Relaxed structures from a DFT study of Al on Ga's site next to interstitial O in Ga2O3 (C2/m); on the Ga site with 6 O at a mean 2.00 Å

They can include metastable forms, forms that only their symmetry keeps from distorting, and reference structures, such as a clean host or a free molecule. Many lattices were held, and may come from another functional. Learned potentials proposed many of the starting structures, and made any amorphous part.

A supercell with the defect (1 Al, 67 Ga and 103 O atoms, charge +1, net moment 1 μB), relaxed in HSE06:
171
Lattice="-3.3507 -4.5598 -11.2842 -1.3888 -12.1593 5.641 -10.8679 6.0797 -5.6454" pbc="T T T"
Ga -13.522 1.509 -15.276
O -13.055 -4.578 -13.472
O -13.068 -1.513 -13.509
O -13.059 1.53 -13.504
Ga -10.149 -3.024 -12.983
Ga -10.17 0.018 -12.952
O -9.188 -1.505 -12.658
O -9.221 -4.564 -12.622
Ga -13.416 -3.021 -12.366
Ga -13.424 -6.095 -12.32
Ga -13.398 0.01 -12.35
O -11.513 -3.013 -11.701
O -11.514 0.015 -11.655
O -5.412 -4.566 -11.632
O -11.514 -6.146 -11.533
O -13.547 -7.651 -10.929
O -7.47 -6.091 -10.912
O -13.542 -4.585 -10.895
O -7.455 -3.041 -10.918
O -13.561 -1.518 -10.936
Al -11.654 -7.79 -10.436
Ga -11.635 -4.412 -10.375
Ga -11.675 1.548 -10.258
Ga -11.676 -10.714 -10.247
Ga -5.568 -6.083 -10.229
Ga -5.569 -3.045 -10.229
Ga -11.681 -1.452 -10.235
O -9.864 -7.603 -9.922
O -3.65 -6.084 -9.919
O -9.79 -4.551 -9.892
O -9.77 -1.503 -9.92
O -9.77 1.534 -9.927
Ga -8.818 -9.116 -9.64
Ga -8.819 -6.097 -9.633
Ga -8.782 -3.023 -9.617
Ga -8.78 0.016 -9.624
O -11.969 -9.166 -9.172
O -12.033 -12.193 -9.08
O -5.896 -7.603 -9.075
O -5.906 -4.564 -9.073
O -11.998 -2.983 -9.104
O -5.891 -1.518 -9.081
O -12.03 0.043 -9.081
O -12.026 3.048 -9.08
O -12.26 -6.841 -8.899
O -12.038 -5.564 -8.718
O -8.33 -12.153 -7.851
O -8.338 -9.111 -7.872
O -8.352 -6.073 -7.861
O -8.299 -3.009 -7.853
O -8.323 0.012 -7.85
Ga -11.59 -9.085 -7.372
Ga -5.447 -13.674 -7.296
Ga -5.447 -10.642 -7.31
Ga -5.42 -7.6 -7.31
Ga -5.42 -4.562 -7.31
Ga -11.576 -2.997 -7.321
Ga -5.448 -1.521 -7.304
Ga -11.569 0.026 -7.307
Ga -11.575 3.047 -7.3
O -4.453 -12.159 -7.007
O -10.593 -10.605 -7.043
O -4.446 -9.128 -7.014
O -10.549 -7.589 -7.011
O -4.437 -6.08 -7.018
O -4.457 -3.038 -7.009
O -10.579 -1.491 -7.021
O -10.579 1.537 -7.012
O -10.584 4.566 -7.024
O -10.5 -4.455 -6.944
Ga -11.377 -6.009 -6.817
Ga -8.669 -13.672 -6.691
Ga -8.679 -10.631 -6.702
Ga -8.627 -7.606 -6.7
Ga -8.594 -4.526 -6.7
Ga -2.547 -3.034 -6.69
Ga -8.669 -1.501 -6.682
Ga -8.669 1.529 -6.7
O -6.787 -13.681 -6.006
O -6.783 -10.632 -6.015
O -12.904 -9.087 -6.038
O -6.766 -7.593 -6.018
O -6.761 -4.567 -6.013
O -6.777 -1.514 -5.992
O -6.785 1.527 -6.012
O -12.934 -6.07 -5.924
O -8.836 -12.149 -5.286
O -8.826 -9.113 -5.29
O -8.84 -6.078 -5.289
O -2.698 -4.544 -5.288
O -8.81 -3.022 -5.268
O -2.716 -1.51 -5.27
O -8.834 0 -5.275
O -8.837 3.04 -5.291
Ga -6.947 -12.159 -4.602
Ga -6.942 -9.124 -4.6
Ga -13.103 -7.591 -4.557
Ga -6.927 -6.084 -4.608
Ga -6.941 -3.026 -4.581
Ga -6.95 -0.009 -4.595
Ga -6.94 3.021 -4.608
O -5.04 -15.217 -4.29
O -5.024 -12.165 -4.296
O -5.026 -9.113 -4.284
O -11.162 -7.57 -4.295
O -5.019 -6.078 -4.276
O -11.161 -4.584 -4.277
O -5.036 -3.042 -4.261
O -11.159 -1.529 -4.271
O -5.045 -0.001 -4.255
O -11.161 1.508 -4.26
Ga -4.063 -13.7 -4
Ga -4.06 -10.636 -3.981
Ga -10.176 -9.102 -4.002
Ga -4.031 -7.597 -3.986
Ga -4.033 -4.557 -3.985
Ga -10.17 -3.05 -3.993
Ga -4.057 -1.518 -3.97
Ga -10.169 -0.011 -3.971
Ga -10.179 3.035 -3.998
Ga -10.133 -6.081 -3.942
O -7.29 -4.568 -3.459
O -7.291 1.514 -3.45
O -7.276 -10.64 -3.445
O -7.284 -7.598 -3.45
O -7.295 -1.518 -3.407
O -3.657 -13.672 -2.209
O -3.61 -10.651 -2.204
O -9.721 -9.109 -2.225
O -3.573 -7.605 -2.212
O -9.693 -6.088 -2.188
O -3.593 -4.557 -2.206
O -9.723 -3.043 -2.209
O -3.603 -1.519 -2.195
O -3.611 1.517 -2.198
Ga -6.838 -10.634 -1.668
Ga -6.826 -7.605 -1.675
Ga -6.8 -4.574 -1.705
Ga -6.846 -1.529 -1.633
O -5.864 -12.155 -1.362
O -5.84 -9.121 -1.381
O -5.832 -6.09 -1.39
O -11.981 -4.561 -1.386
O -5.851 -3.044 -1.363
Ga -3.925 -6.083 -1.054
Ga -10.083 -4.577 -1.066
Ga -3.967 -12.158 -1.041
Ga -3.929 -9.12 -1.048
Ga -10.066 -7.614 -1.044
Ga -3.934 -3.043 -1.043
Ga -3.944 -0.002 -1.039
O -2.035 -9.131 -0.369
O -8.163 -7.609 -0.371
O -2.042 -6.072 -0.365
O -8.152 -4.552 -0.417
O -2.047 -3.039 -0.359
O -10.219 -6.092 0.349
O -4.104 -10.638 0.37
O -4.084 -7.605 0.354
O -4.11 -4.552 0.365
Ga -2.199 -7.595 1.038
Ga -2.242 -10.63 1.104
Ga -2.212 -4.561 1.051
O -6.414 -6.098 1.342
O -6.42 -9.12 1.369
Ga -5.445 -10.642 1.665
Ga -5.419 -7.606 1.656
O -2.582 -12.154 2.244
O -2.554 -9.105 2.214
O -2.546 -6.083 2.202
Ga -2.11 -12.161 4.008
